Relaxed crystal structures

La16FeO16Se3S8 (Cm), relaxed in r2SCAN:
{"group": "Cm", "cell": {"a": 17.124, "b": 8.13, "c": 15.3, "beta": 121.28}, "sites": [["La", "2a", 0, 0, 0], ["La", "2a", 0.0239, 0, 0.3237], ["La", "2a", 0.2433, 0, 0.0064], ["La", "2a", 0.2774, 0, 0.3195], ["La", "2a", 0.4994, 0, 0.003], ["La", "2a", 0.5271, 0, 0.3235], ["La", "2a", 0.7466, 0, 0.0076], ["La", "2a", 0.7773, 0, 0.3223], ["La", "4b", 0.0425, 0.2576, 0.8236], ["La", "4b", 0.2336, 0.2413, 0.4993], ["La", "4b", 0.2869, 0.2502, 0.8243], ["La", "4b", 0.4863, 0.2458, 0.506], ["Fe", "2a", 0.9017, 0, 0.6548], ["O", "2a", 0.0788, 0, 0.9106], ["O", "2a", 0.186, 0, 0.3941], ["O", "2a", 0.3333, 0, 0.9228], ["O", "2a", 0.4403, 0, 0.4069], ["O", "2a", 0.5833, 0, 0.9175], ["O", "2a", 0.6903, 0, 0.4021], ["O", "2a", 0.8359, 0, 0.9254], ["O", "2a", 0.941, 0, 0.4095], ["O", "4b", 0.0717, 0.2522, 0.4224], ["O", "4b", 0.2047, 0.2485, 0.9109], ["O", "4b", 0.3215, 0.25, 0.4154], ["O", "4b", 0.4498, 0.2469, 0.902], ["Se", "2a", 0.4058, 0, 0.6402], ["Se", "4b", 0.1807, 0.2498, 0.134], ["S", "2a", 0.034, 0, 0.6705], ["S", "2a", 0.2186, 0, 0.6445], ["S", "2a", 0.6006, 0, 0.6901], ["S", "2a", 0.7829, 0, 0.6665], ["S", "4b", 0.0082, 0.2489, 0.1644], ["S", "4b", 0.3843, 0.2495, 0.1698]]}

La16OsO16Se3S8 (Cm), relaxed in r2SCAN:
{"group": "Cm", "cell": {"a": 16.89, "b": 8.159, "c": 15.369, "beta": 121.22}, "sites": [["La", "2a", 0, 0, 0], ["La", "2a", 0.0311, 0, 0.3245], ["La", "2a", 0.2449, 0, 0.0061], ["La", "2a", 0.2795, 0, 0.3128], ["La", "2a", 0.4986, 0, 0.9987], ["La", "2a", 0.5299, 0, 0.3228], ["La", "2a", 0.7433, 0, 0.0051], ["La", "2a", 0.7821, 0, 0.3151], ["La", "4b", 0.0395, 0.2487, 0.8193], ["La", "4b", 0.2432, 0.2516, 0.4947], ["La", "4b", 0.2846, 0.2529, 0.8232], ["La", "4b", 0.4891, 0.2477, 0.5043], ["Os", "2a", 0.9309, 0, 0.6483], ["O", "2a", 0.0823, 0, 0.9152], ["O", "2a", 0.1942, 0, 0.3952], ["O", "2a", 0.3309, 0, 0.9177], ["O", "2a", 0.4448, 0, 0.4073], ["O", "2a", 0.5793, 0, 0.9112], ["O", "2a", 0.6936, 0, 0.395], ["O", "2a", 0.8328, 0, 0.921], ["O", "2a", 0.9468, 0, 0.4077], ["O", "4b", 0.0794, 0.2522, 0.4249], ["O", "4b", 0.2052, 0.2496, 0.9114], ["O", "4b", 0.3241, 0.2486, 0.4065], ["O", "4b", 0.448, 0.2497, 0.9008], ["Se", "2a", 0.3974, 0, 0.6498], ["Se", "4b", 0.1787, 0.2513, 0.1308], ["S", "2a", 0.0795, 0, 0.6807], ["S", "2a", 0.2601, 0, 0.652], ["S", "2a", 0.5926, 0, 0.6831], ["S", "2a", 0.8088, 0, 0.6702], ["S", "4b", 0.009, 0.2497, 0.164], ["S", "4b", 0.3841, 0.251, 0.1716]]}

La16TcO16Se3S8 (Cm), relaxed in r2SCAN:
{"group": "Cm", "cell": {"a": 17.057, "b": 8.159, "c": 15.166, "beta": 119.12}, "sites": [["La", "2a", 0, 0, 0], ["La", "2a", 0.0073, 0, 0.3151], ["La", "2a", 0.2398, 0, 0.9976], ["La", "2a", 0.2547, 0, 0.309], ["La", "2a", 0.4997, 0, 0.9981], ["La", "2a", 0.5069, 0, 0.3152], ["La", "2a", 0.739, 0, 0.9971], ["La", "2a", 0.7539, 0, 0.3068], ["La", "4b", 0.0401, 0.2475, 0.8157], ["La", "4b", 0.2109, 0.2517, 0.4896], ["La", "4b", 0.2955, 0.2504, 0.8241], ["La", "4b", 0.4546, 0.2513, 0.4896], ["Tc", "2a", 0.3809, 0, 0.6505], ["O", "2a", 0.0802, 0, 0.9086], ["O", "2a", 0.1668, 0, 0.3908], ["O", "2a", 0.336, 0, 0.9208], ["O", "2a", 0.4142, 0, 0.3928], ["O", "2a", 0.5798, 0, 0.9069], ["O", "2a", 0.6667, 0, 0.3896], ["O", "2a", 0.8359, 0, 0.9205], ["O", "2a", 0.9137, 0, 0.3923], ["O", "4b", 0.0495, 0.2496, 0.4146], ["O", "4b", 0.2022, 0.2501, 0.8995], ["O", "4b", 0.2948, 0.2512, 0.4], ["O", "4b", 0.4528, 0.2512, 0.9028], ["Se", "2a", 0.8791, 0, 0.6496], ["Se", "4b", 0.1746, 0.2496, 0.1244], ["S", "2a", 0.0376, 0, 0.6597], ["S", "2a", 0.245, 0, 0.6543], ["S", "2a", 0.522, 0, 0.6562], ["S", "2a", 0.7284, 0, 0.6488], ["S", "4b", 0.0029, 0.2505, 0.16], ["S", "4b", 0.3758, 0.25, 0.1594]]}

La16FeO16Se3S8 (Cm), relaxed in r2SCANh:
{"group": "Cm", "cell": {"a": 17.13, "b": 8.118, "c": 15.278, "beta": 121.21}, "sites": [["La", "2a", 0, 0, 0], ["La", "2a", 0.0226, 0, 0.3238], ["La", "2a", 0.243, 0, 0.0064], ["La", "2a", 0.276, 0, 0.3198], ["La", "2a", 0.4997, 0, 0.0032], ["La", "2a", 0.5259, 0, 0.3237], ["La", "2a", 0.7464, 0, 0.0075], ["La", "2a", 0.7757, 0, 0.3225], ["La", "4b", 0.043, 0.2577, 0.8239], ["La", "4b", 0.2316, 0.2412, 0.4993], ["La", "4b", 0.2875, 0.2497, 0.8249], ["La", "4b", 0.4844, 0.2461, 0.5056], ["Fe", "2a", 0.8988, 0, 0.6563], ["O", "2a", 0.0789, 0, 0.9108], ["O", "2a", 0.1845, 0, 0.3943], ["O", "2a", 0.3338, 0, 0.9234], ["O", "2a", 0.4385, 0, 0.4066], ["O", "2a", 0.5835, 0, 0.9179], ["O", "2a", 0.6887, 0, 0.4022], ["O", "2a", 0.8359, 0, 0.9255], ["O", "2a", 0.9391, 0, 0.4088], ["O", "4b", 0.0701, 0.2521, 0.4222], ["O", "4b", 0.2047, 0.2484, 0.9108], ["O", "4b", 0.3199, 0.2501, 0.4158], ["O", "4b", 0.4501, 0.2469, 0.9022], ["Se", "2a", 0.4047, 0, 0.641], ["Se", "4b", 0.1808, 0.2496, 0.1342], ["S", "2a", 0.0302, 0, 0.6693], ["S", "2a", 0.2162, 0, 0.6444], ["S", "2a", 0.5972, 0, 0.6896], ["S", "2a", 0.7785, 0, 0.6655], ["S", "4b", 0.0075, 0.249, 0.1645], ["S", "4b", 0.3845, 0.2495, 0.1694]]}

La16RuO16Se3S8 (Cm), relaxed in r2SCAN:
{"group": "Cm", "cell": {"a": 16.927, "b": 8.158, "c": 15.362, "beta": 121.31}, "sites": [["La", "2a", 0, 0, 0], ["La", "2a", 0.0305, 0, 0.323], ["La", "2a", 0.2448, 0, 0.0063], ["La", "2a", 0.283, 0, 0.3173], ["La", "2a", 0.5012, 0, 0.0006], ["La", "2a", 0.5316, 0, 0.3249], ["La", "2a", 0.7459, 0, 0.0065], ["La", "2a", 0.7806, 0, 0.3153], ["La", "4b", 0.0409, 0.2502, 0.8203], ["La", "4b", 0.2432, 0.2484, 0.4967], ["La", "4b", 0.2862, 0.2471, 0.8241], ["La", "4b", 0.4907, 0.2525, 0.505], ["Ru", "2a", 0.4246, 0, 0.6501], ["O", "2a", 0.0809, 0, 0.9128], ["O", "2a", 0.1942, 0, 0.396], ["O", "2a", 0.3342, 0, 0.9224], ["O", "2a", 0.4476, 0, 0.4089], ["O", "2a", 0.5829, 0, 0.9151], ["O", "2a", 0.6945, 0, 0.3962], ["O", "2a", 0.8324, 0, 0.9191], ["O", "2a", 0.9456, 0, 0.4078], ["O", "4b", 0.0795, 0.2477, 0.4252], ["O", "4b", 0.2063, 0.2502, 0.9121], ["O", "4b", 0.326, 0.2511, 0.41], ["O", "4b", 0.4495, 0.2506, 0.9019], ["Se", "2a", 0.896, 0, 0.6523], ["Se", "4b", 0.1807, 0.2491, 0.1326], ["S", "2a", 0.0872, 0, 0.6838], ["S", "2a", 0.2999, 0, 0.6692], ["S", "2a", 0.5738, 0, 0.6806], ["S", "2a", 0.7572, 0, 0.6524], ["S", "4b", 0.0104, 0.2505, 0.1648], ["S", "4b", 0.3856, 0.2492, 0.172]]}

La16CoO16Se3S8 (Cm), relaxed in r2SCAN:
{"group": "Cm", "cell": {"a": 16.877, "b": 8.157, "c": 15.3, "beta": 121.4}, "sites": [["La", "2a", 0, 0, 0], ["La", "2a", 0.0318, 0, 0.3253], ["La", "2a", 0.2445, 0, 0.0065], ["La", "2a", 0.2847, 0, 0.3183], ["La", "2a", 0.5012, 0, 0.0013], ["La", "2a", 0.5332, 0, 0.3271], ["La", "2a", 0.7462, 0, 0.0071], ["La", "2a", 0.7827, 0, 0.3179], ["La", "4b", 0.0402, 0.2519, 0.8192], ["La", "4b", 0.2454, 0.2476, 0.4995], ["La", "4b", 0.2854, 0.2465, 0.8235], ["La", "4b", 0.4938, 0.2521, 0.5095], ["Co", "2a", 0.4386, 0, 0.6525], ["O", "2a", 0.0802, 0, 0.911], ["O", "2a", 0.1968, 0, 0.3995], ["O", "2a", 0.3344, 0, 0.9228], ["O", "2a", 0.4495, 0, 0.412], ["O", "2a", 0.5821, 0, 0.9143], ["O", "2a", 0.6965, 0, 0.3989], ["O", "2a", 0.8322, 0, 0.9193], ["O", "2a", 0.9476, 0, 0.4107], ["O", "4b", 0.0821, 0.2477, 0.4284], ["O", "4b", 0.206, 0.2503, 0.9128], ["O", "4b", 0.3279, 0.2494, 0.413], ["O", "4b", 0.4498, 0.251, 0.9024], ["Se", "2a", 0.8999, 0, 0.651], ["Se", "4b", 0.1812, 0.2495, 0.1339], ["S", "2a", 0.0982, 0, 0.686], ["S", "2a", 0.3243, 0, 0.6758], ["S", "2a", 0.58, 0, 0.6832], ["S", "2a", 0.7642, 0, 0.6557], ["S", "4b", 0.0113, 0.2504, 0.1666], ["S", "4b", 0.3862, 0.2492, 0.1741]]}

La16MnO16Se3S8 (Fmm2), relaxed in r2SCAN:
{"group": "Fmm2", "cell": {"a": 8.05, "b": 17.512, "c": 25.563}, "sites": [["La", "4a", 0, 0, 0], ["La", "4a", 0, 0, 0.4903], ["La", "8b", 0.25, 0.25, 0.24], ["La", "8c", 0, 0.1202, 0.3293], ["La", "8c", 0, 0.1202, 0.8296], ["La", "8c", 0, 0.248, 0.4897], ["La", "8d", 0.2473, 0, 0.7362], ["La", "16e", 0.2441, 0.1346, 0.0863], ["Mn", "4a", 0, 0, 0.6093], ["O", "4a", 0, 0, 0.2838], ["O", "4a", 0, 0, 0.786], ["O", "8b", 0.25, 0.25, 0.0387], ["O", "8c", 0, 0.1227, 0.031], ["O", "8c", 0, 0.1273, 0.5322], ["O", "8c", 0, 0.249, 0.7906], ["O", "8d", 0.2087, 0, 0.5552], ["O", "16e", 0.2473, 0.1242, 0.2795], ["Se", "4a", 0, 0, 0.142], ["Se", "8d", 0.2419, 0, 0.9012], ["S", "8c", 0, 0.0988, 0.6701], ["S", "8c", 0, 0.2144, 0.1523], ["S", "16e", 0.2494, 0.1886, 0.9102]]}

La16ReO16Se3S8 (Cm), relaxed in r2SCAN:
{"group": "Cm", "cell": {"a": 16.996, "b": 8.165, "c": 15.236, "beta": 119.82}, "sites": [["La", "2a", 0, 0, 0], ["La", "2a", 0.0163, 0, 0.3208], ["La", "2a", 0.2409, 0, 0.0023], ["La", "2a", 0.2645, 0, 0.3104], ["La", "2a", 0.4997, 0, 0.0017], ["La", "2a", 0.5163, 0, 0.3201], ["La", "2a", 0.7419, 0, 0.0034], ["La", "2a", 0.7659, 0, 0.3129], ["La", "4b", 0.0412, 0.2533, 0.8189], ["La", "4b", 0.2232, 0.2491, 0.4921], ["La", "4b", 0.2922, 0.2506, 0.8264], ["La", "4b", 0.468, 0.2481, 0.4976], ["Re", "2a", 0.8985, 0, 0.6489], ["O", "2a", 0.0802, 0, 0.9104], ["O", "2a", 0.1773, 0, 0.3925], ["O", "2a", 0.3342, 0, 0.9213], ["O", "2a", 0.4262, 0, 0.4003], ["O", "2a", 0.5808, 0, 0.9127], ["O", "2a", 0.6774, 0, 0.3936], ["O", "2a", 0.835, 0, 0.9226], ["O", "2a", 0.927, 0, 0.401], ["O", "4b", 0.061, 0.2509, 0.4201], ["O", "4b", 0.2043, 0.2501, 0.9068], ["O", "4b", 0.306, 0.2484, 0.4031], ["O", "4b", 0.4509, 0.2489, 0.9035], ["Se", "2a", 0.3844, 0, 0.6523], ["Se", "4b", 0.1756, 0.2505, 0.128], ["S", "2a", 0.0455, 0, 0.668], ["S", "2a", 0.2407, 0, 0.651], ["S", "2a", 0.5576, 0, 0.6709], ["S", "2a", 0.7676, 0, 0.6605], ["S", "4b", 0.0048, 0.2495, 0.163], ["S", "4b", 0.3788, 0.2501, 0.1661]]}

La16CuO16Se3S8 (Cm), relaxed in r2SCAN:
{"group": "Cm", "cell": {"a": 17.108, "b": 8.12, "c": 15.287, "beta": 121.37}, "sites": [["La", "2a", 0, 0, 0], ["La", "2a", 0.0242, 0, 0.3235], ["La", "2a", 0.2434, 0, 0.0061], ["La", "2a", 0.2778, 0, 0.3209], ["La", "2a", 0.499, 0, 0.002], ["La", "2a", 0.5269, 0, 0.3233], ["La", "2a", 0.746, 0, 0.0072], ["La", "2a", 0.7775, 0, 0.3225], ["La", "4b", 0.0418, 0.2563, 0.8223], ["La", "4b", 0.2339, 0.2427, 0.5004], ["La", "4b", 0.2863, 0.2512, 0.8233], ["La", "4b", 0.4874, 0.2466, 0.5069], ["Cu", "2a", 0.9045, 0, 0.654], ["O", "2a", 0.0786, 0, 0.9104], ["O", "2a", 0.1866, 0, 0.3953], ["O", "2a", 0.333, 0, 0.9221], ["O", "2a", 0.4404, 0, 0.4072], ["O", "2a", 0.5825, 0, 0.9158], ["O", "2a", 0.6904, 0, 0.4022], ["O", "2a", 0.8358, 0, 0.9256], ["O", "2a", 0.9413, 0, 0.4091], ["O", "4b", 0.0722, 0.2523, 0.4226], ["O", "4b", 0.204, 0.2486, 0.9103], ["O", "4b", 0.3223, 0.2513, 0.4174], ["O", "4b", 0.4495, 0.2473, 0.9011], ["Se", "2a", 0.4056, 0, 0.6404], ["Se", "4b", 0.1811, 0.2496, 0.1344], ["S", "2a", 0.0344, 0, 0.6699], ["S", "2a", 0.2186, 0, 0.6444], ["S", "2a", 0.6031, 0, 0.6895], ["S", "2a", 0.7888, 0, 0.6673], ["S", "4b", 0.0085, 0.2492, 0.1642], ["S", "4b", 0.3844, 0.2496, 0.1694]]}
